Relaxed structures from a DFT study of Sc in place of Al paired with O in place of N at the 180° domain wall on (21-30) in wurtzite AlN

They can include metastable forms and reference structures, such as a clean host or a free molecule. Learned potentials proposed many of the starting structures, and made any amorphous part.

The defect with the wall at one place (Al161N161OSc, charge +1), relaxed in r2SCAN+rVV10:
324
Lattice="14.9181 0 0 0 8.2116 0 -0.0002 2.931 27.5021" pbc="T T T"
N 2.643 0.24 0.377
N 7.614 0.24 0.376
N 12.587 0.24 0.377
Al 4.557 0.252 0.38
Al 9.528 0.251 0.38
Al 14.502 0.251 0.381
N 0.156 1.982 0.715
Al 2.071 1.97 0.717
N 5.127 1.983 0.715
Al 7.042 1.97 0.715
N 10.099 1.982 0.715
Al 12.014 1.97 0.716
N 2.639 5.526 1.399
Al 4.559 5.528 1.404
N 7.61 5.526 1.398
Al 9.53 5.528 1.403
N 12.584 5.526 1.399
Al 14.504 5.528 1.404
N 0.169 7.277 1.71
Al 2.055 7.271 1.7
N 5.141 7.277 1.712
Al 7.027 7.271 1.7
N 10.113 7.277 1.711
Al 11.999 7.271 1.699
N 2.653 2.588 2.389
Al 4.543 2.587 2.381
N 7.624 2.589 2.389
Al 9.514 2.587 2.38
N 12.598 2.589 2.388
Al 14.488 2.586 2.379
N 0.167 4.338 2.728
Al 2.058 4.344 2.719
N 5.139 4.34 2.729
Al 7.03 4.344 2.718
N 10.111 4.339 2.728
Al 12.002 4.344 2.717
N 2.648 7.864 3.401
Al 4.544 7.866 3.402
N 7.62 7.864 3.401
Al 9.516 7.866 3.401
N 12.593 7.864 3.4
Al 14.49 7.865 3.399
N 0.163 1.411 3.736
Al 2.06 1.41 3.736
N 5.134 1.412 3.741
Al 7.031 1.41 3.736
N 10.107 1.412 3.739
Al 12.003 1.41 3.733
N 2.648 4.928 4.42
Al 4.545 4.928 4.418
N 7.62 4.928 4.419
Al 9.516 4.928 4.415
N 12.594 4.928 4.418
Al 14.49 4.927 4.414
Al 2.061 6.688 4.747
Al 7.032 6.688 4.748
Al 12.005 6.688 4.745
N 0.163 6.686 4.751
N 5.134 6.688 4.756
N 10.106 6.688 4.754
N 2.649 1.996 5.433
Al 4.546 1.996 5.428
N 7.619 1.997 5.432
Al 9.516 1.996 5.425
N 12.594 1.997 5.429
Al 14.491 1.995 5.42
N 0.163 3.751 5.77
Al 2.061 3.754 5.765
N 5.133 3.755 5.774
Al 7.03 3.755 5.765
N 10.107 3.754 5.771
Al 12.003 3.754 5.762
N 2.648 7.274 6.45
Al 4.547 7.274 6.445
N 7.618 7.275 6.449
Al 9.516 7.274 6.441
N 12.593 7.274 6.447
Al 14.492 7.272 6.435
N 0.164 0.82 6.775
Al 2.061 0.822 6.774
N 5.132 0.823 6.788
Al 7.028 0.823 6.775
N 10.104 0.823 6.783
Al 11.999 0.822 6.767
N 2.646 4.336 7.468
Al 4.545 4.341 7.46
N 7.617 4.339 7.465
Al 9.513 4.341 7.454
N 12.594 4.338 7.464
Al 14.491 4.337 7.451
N 0.162 6.094 7.795
Al 2.061 6.095 7.788
N 5.131 6.099 7.807
Al 7.027 6.097 7.79
N 10.104 6.098 7.801
Al 11.998 6.095 7.784
Al 14.483 1.406 8.45
N 2.654 1.41 8.48
Al 4.548 1.407 8.479
N 7.62 1.413 8.474
Al 9.508 1.409 8.469
N 12.595 1.411 8.468
N 0.164 3.153 8.816
Al 2.059 3.163 8.817
N 5.134 3.164 8.822
Al 7.024 3.166 8.815
N 10.107 3.163 8.814
Al 11.994 3.163 8.806
N 2.658 6.684 9.494
Al 4.55 6.692 9.501
N 7.621 6.686 9.492
Al 9.504 6.692 9.489
N 12.595 6.686 9.491
Al 14.477 6.683 9.471
N 0.15 8.43 9.777
Al 2.082 8.428 9.787
N 5.124 8.441 9.816
Al 7.047 8.437 9.793
N 10.088 8.438 9.801
Al 12 8.435 9.772
N 2.637 3.764 10.5
Al 4.559 3.779 10.491
N 7.608 3.768 10.491
Al 9.518 3.783 10.476
N 12.581 3.767 10.486
Al 14.487 3.769 10.47
N 0.154 5.498 10.802
Al 2.082 5.5 10.81
N 5.126 5.513 10.839
Al 7.044 5.502 10.82
N 10.091 5.514 10.825
Al 11.997 5.496 10.803
Al 0.242 9.09 11.488
N 2.125 9.032 11.597
N 7.162 9.036 11.58
N 12.11 9.047 11.558
Al 5.251 9.051 11.587
Al 10.179 9.057 11.566
Al 2.742 2.556 11.933
N 4.653 2.561 11.93
Al 7.716 2.561 11.924
N 9.633 2.576 11.919
Al 12.655 2.571 11.924
N 14.578 2.559 11.947
Al 0.243 6.056 12.55
N 2.133 6.136 12.606
Al 5.25 6.116 12.613
N 7.166 6.114 12.601
Al 10.176 6.101 12.603
N 12.114 6.099 12.59
O 14.489 7.799 12.69
Al 12.585 7.846 12.856
Al 2.791 7.862 12.903
N 4.661 7.864 12.912
Al 7.743 7.862 12.916
N 9.648 7.868 12.922
Al 0.266 3.227 13.599
N 2.151 3.192 13.599
Al 5.249 3.179 13.596
N 7.14 3.176 13.599
Al 10.201 3.177 13.594
N 12.091 3.189 13.594
Al 2.756 4.949 13.938
N 4.646 4.937 13.934
Al 7.728 4.933 13.937
N 9.618 4.929 13.941
Al 12.676 4.941 13.943
N 14.575 4.991 13.936
N 12.203 8.449 14.595
Sc 0.177 8.457 14.602
N 2.23 8.457 14.607
Al 5.242 8.458 14.622
N 7.145 8.453 14.609
Al 10.235 8.456 14.623
Al 2.771 2.02 14.964
N 4.662 2.012 14.954
Al 7.731 1.997 14.959
N 9.642 1.996 14.955
Al 12.671 2.051 14.975
N 14.554 2.15 14.987
N 2.162 5.519 15.634
Al 5.248 5.519 15.639
N 7.145 5.52 15.63
Al 10.202 5.512 15.643
N 12.097 5.506 15.637
Al 0.269 5.494 15.676
Al 2.77 7.276 15.986
N 4.663 7.277 15.972
Al 7.731 7.282 15.97
N 9.643 7.285 15.965
Al 12.673 7.251 16.017
N 14.556 7.204 16.079
N 7.145 2.586 16.646
Al 0.27 2.612 16.695
N 2.166 2.589 16.652
Al 5.248 2.589 16.655
Al 10.199 2.588 16.667
N 12.093 2.588 16.666
Al 2.76 4.349 17.001
N 4.655 4.348 16.987
Al 7.722 4.348 16.995
N 9.618 4.348 16.993
Al 12.691 4.345 17.011
N 14.589 4.348 17.024
Al 0.269 7.856 17.724
N 2.165 7.865 17.669
Al 5.247 7.865 17.672
N 7.145 7.864 17.661
Al 10.201 7.868 17.683
N 12.095 7.868 17.681
Al 2.758 9.625 18.014
N 4.655 9.625 18.002
Al 7.723 9.625 18.013
N 9.618 9.626 18.011
Al 12.692 9.624 18.022
N 14.593 9.621 18.012
Al 0.266 4.939 18.714
N 2.164 4.935 18.686
Al 5.24 4.933 18.69
N 7.135 4.932 18.682
Al 10.206 4.933 18.694
N 12.104 4.936 18.691
Al 2.757 6.693 19.034
N 4.653 6.694 19.02
Al 7.722 6.691 19.028
N 9.618 6.691 19.025
Al 12.693 6.693 19.044
N 14.591 6.691 19.06
Al 0.265 10.211 19.717
N 2.163 10.211 19.699
Al 5.238 10.211 19.705
N 7.134 10.211 19.699
Al 10.208 10.212 19.71
N 12.107 10.212 19.706
Al 2.752 3.759 20.045
N 4.649 3.759 20.035
Al 7.723 3.759 20.043
N 9.62 3.759 20.039
N 14.593 3.757 20.048
Al 12.695 3.759 20.05
Al 0.267 7.28 20.745
N 2.164 7.28 20.72
Al 5.238 7.279 20.721
N 7.135 7.279 20.714
Al 10.206 7.279 20.725
N 12.103 7.28 20.725
Al 2.752 9.039 21.062
N 4.649 9.039 21.053
Al 7.722 9.038 21.059
N 9.619 9.038 21.056
Al 12.695 9.038 21.066
N 14.593 9.039 21.063
Al 0.264 4.345 21.744
N 2.161 4.346 21.732
Al 5.237 4.345 21.735
N 7.134 4.345 21.729
Al 10.208 4.345 21.738
N 12.105 4.346 21.735
Al 2.752 6.104 22.076
N 4.649 6.104 22.068
Al 7.722 6.104 22.073
N 9.619 6.104 22.07
Al 12.694 6.104 22.08
N 14.592 6.102 22.082
N 7.134 9.624 22.748
Al 0.263 9.625 22.76
N 2.162 9.625 22.75
Al 5.236 9.624 22.753
Al 10.207 9.624 22.755
N 12.106 9.625 22.753
Al 2.752 3.173 23.087
N 4.648 3.173 23.083
Al 7.724 3.172 23.085
N 9.62 3.172 23.085
Al 12.696 3.173 23.089
N 14.593 3.172 23.09
Al 0.265 6.69 23.772
N 2.162 6.688 23.765
Al 5.237 6.69 23.764
N 7.134 6.688 23.762
Al 10.208 6.69 23.765
N 12.105 6.689 23.767
Al 2.753 8.446 24.101
N 4.649 8.448 24.102
Al 7.724 8.446 24.1
N 9.62 8.448 24.103
Al 12.697 8.446 24.103
N 14.594 8.447 24.107
Al 0.266 3.756 24.787
N 2.158 3.761 24.776
Al 5.239 3.756 24.783
N 7.13 3.761 24.774
Al 10.21 3.756 24.784
N 12.102 3.761 24.778
Al 2.755 5.514 25.122
N 4.645 5.512 25.114
Al 7.726 5.514 25.12
N 9.616 5.512 25.115
Al 12.699 5.514 25.123
N 14.589 5.511 25.119
Al 0.27 9.041 25.805
N 2.156 9.035 25.794
Al 5.242 9.041 25.802
N 7.128 9.035 25.792
Al 10.214 9.041 25.802
N 12.1 9.035 25.795
Al 2.739 10.784 26.099
N 4.659 10.787 26.105
Al 7.711 10.784 26.098
N 9.63 10.786 26.106
Al 12.684 10.784 26.1
N 14.604 10.786 26.108
Al 0.255 6.13 26.788
N 2.17 6.118 26.79
Al 5.227 6.131 26.785
N 7.142 6.118 26.788
Al 10.199 6.131 26.786
N 12.114 6.118 26.79
Al 2.741 7.849 27.122
Al 7.713 7.849 27.121
Al 12.686 7.849 27.123
N 4.656 7.861 27.128
N 9.627 7.861 27.128
N 14.6 7.86 27.129

The defect with the wall at one place (Al161N161OSc, charge +1), relaxed in r2SCAN+rVV10:
324
Lattice="14.9181 0 0 0 8.2116 0 -0.0002 2.931 27.5021" pbc="T T T"
N 2.643 0.24 0.376
N 7.614 0.24 0.376
N 12.588 0.24 0.377
Al 4.557 0.252 0.379
Al 9.528 0.251 0.379
Al 14.502 0.251 0.38
N 0.157 1.982 0.715
Al 2.071 1.97 0.716
N 5.128 1.983 0.715
Al 7.043 1.97 0.716
N 10.1 1.982 0.715
Al 12.015 1.97 0.716
N 2.64 5.526 1.398
Al 4.559 5.528 1.403
N 7.611 5.526 1.398
Al 9.531 5.528 1.403
N 12.585 5.526 1.399
Al 14.505 5.528 1.403
N 0.17 7.277 1.709
Al 2.056 7.271 1.699
N 5.142 7.278 1.71
Al 7.028 7.271 1.699
N 10.114 7.277 1.71
Al 12 7.271 1.699
N 2.654 2.588 2.389
Al 4.544 2.587 2.381
N 7.625 2.589 2.389
Al 9.515 2.587 2.381
N 12.599 2.588 2.389
Al 14.489 2.586 2.379
N 0.168 4.338 2.728
Al 2.059 4.344 2.718
N 5.14 4.34 2.729
Al 7.031 4.344 2.719
N 10.113 4.339 2.728
Al 12.004 4.344 2.718
N 2.65 7.864 3.4
Al 4.546 7.867 3.401
N 7.621 7.865 3.4
Al 9.517 7.867 3.4
N 12.595 7.864 3.4
Al 14.491 7.865 3.398
N 0.164 1.411 3.737
Al 2.062 1.41 3.736
N 5.136 1.413 3.741
Al 7.033 1.411 3.737
N 10.108 1.413 3.74
Al 12.005 1.41 3.735
N 2.65 4.927 4.42
Al 4.546 4.928 4.417
N 7.622 4.928 4.42
Al 9.518 4.928 4.416
N 12.596 4.928 4.419
Al 14.492 4.926 4.415
N 0.164 6.686 4.749
Al 2.063 6.688 4.745
Al 7.034 6.689 4.746
Al 12.006 6.688 4.744
N 5.135 6.689 4.754
N 10.108 6.688 4.752
N 2.65 1.997 5.434
Al 4.548 1.998 5.428
N 7.621 1.997 5.434
Al 9.518 1.997 5.426
N 12.596 1.997 5.431
Al 14.494 1.996 5.421
N 0.164 3.752 5.772
Al 2.062 3.755 5.766
N 5.135 3.756 5.775
Al 7.032 3.756 5.767
N 10.108 3.755 5.773
Al 12.005 3.755 5.763
N 2.65 7.274 6.446
Al 4.548 7.274 6.441
N 7.62 7.275 6.446
Al 9.517 7.274 6.439
N 12.596 7.274 6.444
Al 14.493 7.271 6.433
N 0.166 0.817 6.776
Al 2.065 0.821 6.777
N 5.134 0.822 6.787
Al 7.031 0.822 6.779
N 10.107 0.821 6.784
Al 12.003 0.82 6.771
N 2.647 4.34 7.47
Al 4.547 4.342 7.463
N 7.619 4.342 7.467
Al 9.516 4.341 7.458
N 12.596 4.341 7.465
Al 14.495 4.337 7.456
N 0.165 6.098 7.793
Al 2.063 6.101 7.788
N 5.133 6.103 7.803
Al 7.029 6.102 7.79
N 10.107 6.102 7.799
Al 12.001 6.099 7.783
Al 14.494 1.406 8.447
N 2.648 1.405 8.482
Al 4.547 1.41 8.472
N 7.616 1.407 8.48
Al 9.51 1.411 8.465
N 12.597 1.405 8.472
N 0.163 3.156 8.82
Al 2.063 3.162 8.811
N 5.129 3.168 8.825
Al 7.025 3.165 8.809
N 10.105 3.165 8.818
Al 11.999 3.162 8.8
N 2.655 6.692 9.492
Al 4.551 6.688 9.495
N 7.62 6.692 9.49
Al 9.507 6.686 9.485
N 12.596 6.691 9.489
Al 14.485 6.676 9.47
N 0.166 8.433 9.815
Al 2.067 8.444 9.832
N 5.138 8.446 9.833
Al 7.029 8.445 9.832
N 10.104 8.444 9.826
Al 11.982 8.442 9.8
Al 14.483 3.746 10.502
N 2.651 3.751 10.521
Al 4.545 3.761 10.52
N 7.621 3.752 10.509
Al 9.502 3.758 10.505
N 12.6 3.751 10.504
N 0.155 5.489 10.799
Al 2.087 5.505 10.804
N 5.124 5.51 10.832
Al 7.048 5.503 10.809
N 10.087 5.504 10.816
Al 11.999 5.496 10.793
Al 14.445 9.094 11.403
N 2.64 9.043 11.516
N 7.618 9.046 11.511
Al 4.571 9.068 11.499
Al 9.523 9.07 11.49
N 12.567 9.062 11.488
Al 7.046 2.57 11.843
N 10.091 2.587 11.844
Al 11.992 2.592 11.834
N 0.142 2.557 11.869
Al 2.076 2.564 11.851
N 5.13 2.586 11.854
Al 0.245 6.056 12.546
N 2.133 6.13 12.602
Al 5.258 6.117 12.604
N 7.17 6.105 12.594
Al 10.175 6.098 12.592
N 12.106 6.092 12.58
O 14.496 7.765 12.728
Al 2.8 7.831 12.94
N 4.689 7.849 12.932
Al 7.73 7.84 12.946
Al 12.529 7.838 12.874
N 9.678 7.859 12.934
Al 0.251 3.237 13.634
N 2.162 3.197 13.623
Al 5.238 3.19 13.632
N 7.159 3.179 13.622
Al 10.183 3.184 13.627
N 12.105 3.193 13.61
Al 2.76 4.941 13.933
N 4.646 4.943 13.932
Al 7.732 4.926 13.934
N 9.617 4.933 13.94
Al 12.678 4.936 13.935
N 14.573 4.992 13.934
Sc 0.173 8.456 14.592
N 2.221 8.458 14.604
Al 5.25 8.458 14.616
N 7.147 8.454 14.614
Al 10.233 8.456 14.623
N 12.188 8.454 14.6
Al 2.771 2.02 14.955
N 4.657 2.006 14.955
Al 7.734 1.999 14.956
N 9.637 1.992 14.959
Al 12.668 2.054 14.969
N 14.545 2.144 14.989
N 2.162 5.522 15.63
Al 5.249 5.525 15.639
N 7.145 5.522 15.627
Al 10.202 5.516 15.643
N 12.097 5.508 15.632
Al 0.269 5.498 15.675
Al 2.769 7.276 15.987
N 4.662 7.282 15.972
Al 7.733 7.281 15.977
N 9.642 7.286 15.969
Al 12.671 7.251 16.017
N 14.553 7.207 16.076
N 2.164 2.587 16.649
N 7.143 2.584 16.647
Al 0.27 2.61 16.695
Al 5.247 2.588 16.658
Al 10.199 2.588 16.671
N 12.092 2.587 16.665
Al 2.757 4.348 16.996
N 4.654 4.348 16.983
Al 7.72 4.347 16.993
N 9.617 4.348 16.99
Al 12.689 4.346 17.007
N 14.588 4.348 17.02
Al 0.266 7.856 17.722
N 2.162 7.865 17.668
Al 5.245 7.866 17.673
N 7.143 7.864 17.663
Al 10.2 7.868 17.684
N 12.094 7.868 17.681
Al 2.755 9.626 18.013
N 4.652 9.625 18.002
Al 7.721 9.626 18.014
N 9.616 9.626 18.012
Al 12.69 9.625 18.021
N 14.591 9.621 18.012
Al 0.264 4.939 18.711
N 2.163 4.935 18.682
Al 5.238 4.933 18.688
N 7.134 4.932 18.681
Al 10.205 4.933 18.693
N 12.103 4.936 18.689
Al 2.755 6.692 19.032
N 4.651 6.694 19.019
Al 7.721 6.691 19.029
N 9.617 6.691 19.025
Al 12.692 6.692 19.043
N 14.589 6.69 19.057
Al 0.263 10.211 19.716
N 2.161 10.211 19.698
Al 5.236 10.212 19.705
N 7.132 10.211 19.699
Al 10.207 10.212 19.711
N 12.105 10.212 19.705
Al 2.75 3.759 20.043
N 4.647 3.76 20.034
Al 7.721 3.759 20.042
N 9.618 3.759 20.038
Al 12.693 3.76 20.048
N 14.591 3.757 20.046
Al 0.265 7.279 20.743
N 2.162 7.279 20.718
Al 5.236 7.279 20.721
N 7.133 7.279 20.715
Al 10.205 7.279 20.725
N 12.102 7.28 20.724
Al 2.751 9.039 21.061
N 4.647 9.038 21.053
Al 7.721 9.038 21.059
N 9.618 9.038 21.057
Al 12.693 9.038 21.066
N 14.592 9.039 21.062
Al 0.262 4.344 21.743
N 2.16 4.345 21.73
Al 5.235 4.345 21.733
N 7.132 4.345 21.728
Al 10.206 4.345 21.737
N 12.104 4.346 21.733
Al 2.751 6.104 22.075
N 4.647 6.104 22.067
Al 7.72 6.104 22.073
N 9.617 6.103 22.071
Al 12.693 6.104 22.08
N 14.591 6.102 22.081
N 2.161 9.624 22.749
N 7.133 9.624 22.748
Al 0.262 9.625 22.759
Al 5.234 9.624 22.752
Al 10.206 9.623 22.755
N 12.105 9.625 22.753
Al 2.751 3.172 23.085
N 4.647 3.173 23.082
Al 7.723 3.172 23.084
N 9.619 3.172 23.085
Al 12.695 3.172 23.088
N 14.591 3.172 23.089
Al 0.264 6.69 23.771
N 2.161 6.688 23.764
Al 5.236 6.69 23.763
N 7.133 6.688 23.762
Al 10.207 6.69 23.765
N 12.105 6.688 23.767
Al 2.752 8.446 24.101
N 4.648 8.448 24.101
Al 7.723 8.446 24.1
N 9.619 8.447 24.103
Al 12.696 8.446 24.103
N 14.593 8.447 24.106
Al 0.266 3.756 24.786
N 2.157 3.761 24.775
Al 5.238 3.756 24.782
N 7.129 3.761 24.774
Al 10.21 3.756 24.784
N 12.101 3.761 24.777
Al 2.755 5.514 25.121
N 4.644 5.512 25.113
Al 7.726 5.514 25.12
N 9.616 5.512 25.115
Al 12.698 5.514 25.123
N 14.589 5.511 25.119
Al 0.269 9.041 25.804
N 2.155 9.035 25.793
Al 5.242 9.041 25.801
N 7.128 9.035 25.792
Al 10.213 9.041 25.802
N 12.1 9.035 25.795
Al 2.739 10.784 26.098
N 4.659 10.786 26.104
Al 7.71 10.784 26.098
N 9.63 10.786 26.105
Al 12.683 10.784 26.099
N 14.604 10.786 26.107
Al 0.255 6.13 26.788
N 2.17 6.118 26.789
Al 5.227 6.13 26.785
N 7.142 6.118 26.788
Al 10.199 6.13 26.786
N 12.114 6.118 26.79
Al 2.742 7.849 27.122
Al 7.713 7.849 27.122
Al 12.686 7.849 27.123
N 4.656 7.861 27.127
N 9.627 7.86 27.128
N 14.601 7.86 27.128

The defect with the wall at one place (Al161N161OSc, charge +1), relaxed in r2SCAN+rVV10:
324
Lattice="14.9181 0 0 0 8.2116 0 -0.0002 2.931 27.5021" pbc="T T T"
N 2.644 0.24 0.375
N 7.614 0.24 0.377
N 12.587 0.241 0.378
Al 4.558 0.251 0.379
Al 9.528 0.251 0.381
Al 14.502 0.252 0.38
N 0.157 1.982 0.714
Al 2.072 1.97 0.715
N 5.129 1.982 0.714
Al 7.043 1.971 0.717
N 10.1 1.982 0.717
Al 12.014 1.97 0.718
N 2.641 5.526 1.397
Al 4.561 5.528 1.402
N 7.612 5.526 1.399
Al 9.531 5.528 1.405
N 12.585 5.527 1.4
Al 14.505 5.528 1.402
N 0.171 7.277 1.708
Al 2.058 7.271 1.697
N 5.144 7.277 1.71
Al 7.029 7.272 1.701
N 10.115 7.278 1.712
Al 12.001 7.271 1.7
N 2.656 2.589 2.387
Al 4.546 2.587 2.38
N 7.627 2.589 2.39
Al 9.517 2.587 2.384
N 12.599 2.589 2.39
Al 14.49 2.587 2.378
N 0.17 4.338 2.725
Al 2.061 4.344 2.715
N 5.143 4.34 2.727
Al 7.033 4.345 2.72
N 10.114 4.34 2.73
Al 12.005 4.344 2.719
N 2.653 7.865 3.397
Al 4.549 7.866 3.4
N 7.624 7.865 3.402
Al 9.52 7.867 3.403
N 12.596 7.865 3.401
Al 14.493 7.866 3.396
N 0.167 1.411 3.734
Al 2.065 1.41 3.732
N 5.14 1.412 3.739
Al 7.037 1.411 3.739
N 10.111 1.413 3.744
Al 12.007 1.41 3.737
N 2.654 4.928 4.416
Al 4.551 4.928 4.415
N 7.626 4.929 4.421
Al 9.521 4.929 4.419
N 12.598 4.928 4.419
Al 14.495 4.927 4.411
N 0.168 6.686 4.746
Al 2.067 6.688 4.742
Al 7.039 6.689 4.749
Al 12.009 6.689 4.746
N 5.14 6.688 4.753
N 10.111 6.689 4.758
N 2.656 1.997 5.428
Al 4.554 1.997 5.426
N 7.627 1.997 5.437
Al 9.523 1.997 5.432
N 12.598 1.997 5.434
Al 14.496 1.996 5.416
N 0.169 3.752 5.765
Al 2.067 3.754 5.759
N 5.141 3.755 5.771
Al 7.038 3.756 5.767
N 10.113 3.756 5.776
Al 12.009 3.756 5.764
N 2.656 7.274 6.442
Al 4.555 7.275 6.439
Al 9.523 7.275 6.445
N 12.599 7.275 6.447
Al 14.497 7.272 6.428
N 7.627 7.275 6.45
N 0.171 0.818 6.769
Al 2.07 0.821 6.768
N 5.143 0.822 6.785
Al 7.04 0.823 6.783
N 10.112 0.823 6.794
Al 12.007 0.822 6.777
Al 14.498 4.337 7.447
N 2.656 4.34 7.46
Al 4.555 4.341 7.456
N 7.627 4.342 7.467
Al 9.522 4.342 7.462
N 12.601 4.341 7.465
N 0.172 6.095 7.783
Al 2.071 6.098 7.783
N 5.141 6.101 7.8
Al 7.039 6.101 7.797
N 10.112 6.102 7.808
Al 12.008 6.1 7.789
Al 14.497 1.408 8.44
N 2.659 1.408 8.47
Al 4.559 1.41 8.47
N 7.626 1.409 8.486
Al 9.523 1.41 8.482
N 12.6 1.409 8.481
N 0.171 3.158 8.807
Al 2.07 3.164 8.799
N 5.141 3.17 8.818
Al 7.038 3.17 8.813
N 10.113 3.171 8.825
Al 12.006 3.17 8.807
N 2.657 6.683 9.487
Al 4.557 6.687 9.484
N 7.624 6.686 9.499
Al 9.52 6.688 9.493
N 12.603 6.686 9.491
Al 14.497 6.678 9.453
N 0.177 8.437 9.793
Al 2.078 8.441 9.8
N 5.137 8.447 9.835
Al 7.035 8.444 9.829
N 10.112 8.447 9.849
Al 12.003 8.441 9.816
Al 14.496 3.739 10.488
N 2.658 3.75 10.503
Al 4.553 3.751 10.508
N 7.628 3.76 10.515
Al 9.518 3.755 10.515
N 12.608 3.759 10.51
N 0.185 5.492 10.807
Al 2.079 5.503 10.827
N 5.137 5.51 10.848
Al 12.001 5.514 10.838
Al 7.03 5.514 10.851
N 10.117 5.515 10.861
Al 14.491 9.073 11.417
N 2.651 9.037 11.511
Al 4.553 9.046 11.523
N 7.624 9.032 11.535
Al 9.508 9.043 11.539
N 12.631 9.033 11.527
Al 2.088 2.578 11.835
N 5.121 2.577 11.847
Al 7.044 2.575 11.837
N 10.104 2.571 11.843
Al 12.018 2.58 11.834
N 0.158 2.562 11.853
Al 14.509 6.068 12.441
N 2.628 6.103 12.519
Al 4.566 6.116 12.52
N 7.605 6.124 12.527
Al 9.516 6.136 12.526
N 12.625 6.143 12.504
O 0.22 7.797 12.628
Al 2.183 7.847 12.841
Al 12.005 7.853 12.836
N 5.1 7.861 12.868
Al 7.026 7.852 12.862
N 10.121 7.867 12.878
Al 0.264 3.242 13.622
N 2.165 3.18 13.613
Al 5.227 3.18 13.628
N 7.144 3.171 13.619
Al 10.193 3.197 13.616
N 12.11 3.207 13.605
N 14.621 4.99 13.948
Al 2.747 4.903 13.972
N 4.656 4.916 13.959
Al 7.704 4.907 13.963
N 9.622 4.924 13.957
Al 12.688 4.935 13.962
Sc 0.023 8.448 14.607
N 2.14 8.443 14.594
N 7.139 8.46 14.636
N 12.242 8.46 14.623
Al 5.218 8.463 14.655
Al 10.227 8.466 14.656
Al 2.736 1.99 14.947
Al 7.734 1.99 14.947
N 4.624 1.997 14.953
N 9.638 1.998 14.953
Al 12.664 2.07 14.972
N 14.54 2.167 14.988
N 2.152 5.514 15.639
Al 5.237 5.526 15.635
N 7.129 5.53 15.633
Al 10.198 5.515 15.635
N 12.089 5.511 15.635
Al 0.268 5.492 15.68
Al 12.66 7.248 16.036
Al 2.731 7.278 15.969
N 4.624 7.278 15.97
Al 7.729 7.285 15.967
N 9.636 7.285 15.97
N 14.538 7.186 16.106
N 2.156 2.581 16.646
N 7.134 2.586 16.638
Al 0.264 2.61 16.697
Al 5.234 2.587 16.653
Al 10.19 2.595 16.672
N 12.082 2.594 16.669
Al 2.753 4.341 17.002
N 4.647 4.347 16.985
Al 7.71 4.348 16.995
Al 12.685 4.347 17.015
N 14.581 4.346 17.028
N 9.608 4.354 16.991
Al 0.26 7.854 17.733
N 2.153 7.863 17.666
Al 5.231 7.863 17.67
N 7.131 7.862 17.659
Al 10.189 7.869 17.692
N 12.081 7.869 17.694
Al 2.747 9.622 18.011
N 4.644 9.624 18
Al 7.708 9.626 18.008
N 9.605 9.628 18.009
Al 12.68 9.627 18.023
N 14.582 9.62 18.013
Al 0.257 4.939 18.716
N 2.156 4.932 18.684
Al 5.23 4.931 18.689
N 7.125 4.931 18.682
Al 10.196 4.936 18.694
N 12.094 4.939 18.693
Al 2.748 6.691 19.03
N 4.643 6.692 19.019
Al 7.71 6.692 19.027
N 9.606 6.692 19.028
Al 12.685 6.694 19.052
N 14.582 6.689 19.068
Al 0.256 10.211 19.717
N 2.154 10.209 19.698
Al 5.229 10.21 19.703
N 7.125 10.211 19.697
Al 10.198 10.213 19.711
N 12.097 10.213 19.708
Al 2.744 3.758 20.045
N 4.64 3.758 20.035
Al 7.714 3.758 20.042
N 9.611 3.76 20.039
N 14.584 3.756 20.05
Al 12.686 3.76 20.052
Al 0.26 7.279 20.749
N 2.158 7.278 20.718
Al 5.23 7.278 20.72
N 7.126 7.279 20.715
Al 10.197 7.279 20.728
N 12.094 7.281 20.73
Al 2.745 9.038 21.06
N 4.641 9.038 21.052
Al 7.714 9.038 21.058
N 9.611 9.039 21.057
Al 12.687 9.039 21.068
N 14.586 9.039 21.064
Al 0.257 4.344 21.746
N 2.155 4.345 21.731
Al 5.23 4.344 21.734
N 7.127 4.345 21.729
Al 10.201 4.346 21.738
N 12.099 4.347 21.736
Al 2.747 6.103 22.076
N 4.643 6.103 22.068
Al 7.715 6.104 22.073
N 9.612 6.104 22.072
Al 12.688 6.104 22.084
N 14.586 6.101 22.085
N 2.157 9.624 22.749
N 7.128 9.624 22.748
Al 0.258 9.625 22.761
Al 5.23 9.623 22.752
Al 10.201 9.624 22.756
N 12.1 9.626 22.755
Al 2.747 3.172 23.086
N 4.643 3.172 23.083
Al 7.718 3.172 23.085
N 9.614 3.173 23.086
Al 12.691 3.173 23.09
N 14.587 3.172 23.091
Al 0.261 6.69 23.774
N 2.158 6.688 23.764
Al 5.233 6.69 23.763
N 7.13 6.688 23.762
Al 10.204 6.691 23.767
N 12.101 6.689 23.77
Al 2.749 8.446 24.101
N 4.645 8.447 24.101
Al 7.72 8.446 24.1
N 9.616 8.448 24.104
Al 12.693 8.446 24.105
N 14.59 8.447 24.107
Al 0.263 3.757 24.788
N 2.155 3.761 24.776
Al 5.236 3.756 24.782
N 7.127 3.761 24.775
Al 10.207 3.756 24.785
N 12.098 3.762 24.779
Al 2.753 5.514 25.121
N 4.642 5.512 25.114
Al 7.724 5.514 25.12
N 9.613 5.512 25.117
Al 12.696 5.514 25.125
N 14.586 5.511 25.12
Al 0.267 9.041 25.804
N 2.154 9.035 25.793
Al 5.241 9.041 25.8
N 7.126 9.035 25.793
Al 10.211 9.041 25.803
N 12.097 9.035 25.796
Al 2.738 10.784 26.098
N 4.657 10.786 26.104
Al 7.709 10.784 26.099
N 9.629 10.786 26.107
Al 12.681 10.784 26.101
N 14.601 10.785 26.107
Al 0.254 6.131 26.788
N 2.169 6.119 26.788
Al 5.227 6.13 26.785
N 7.142 6.118 26.789
Al 10.197 6.13 26.788
N 12.112 6.119 26.792
Al 2.742 7.849 27.121
Al 7.712 7.85 27.122
Al 12.684 7.849 27.123
N 4.655 7.86 27.126
N 9.627 7.861 27.129
N 14.599 7.86 27.128
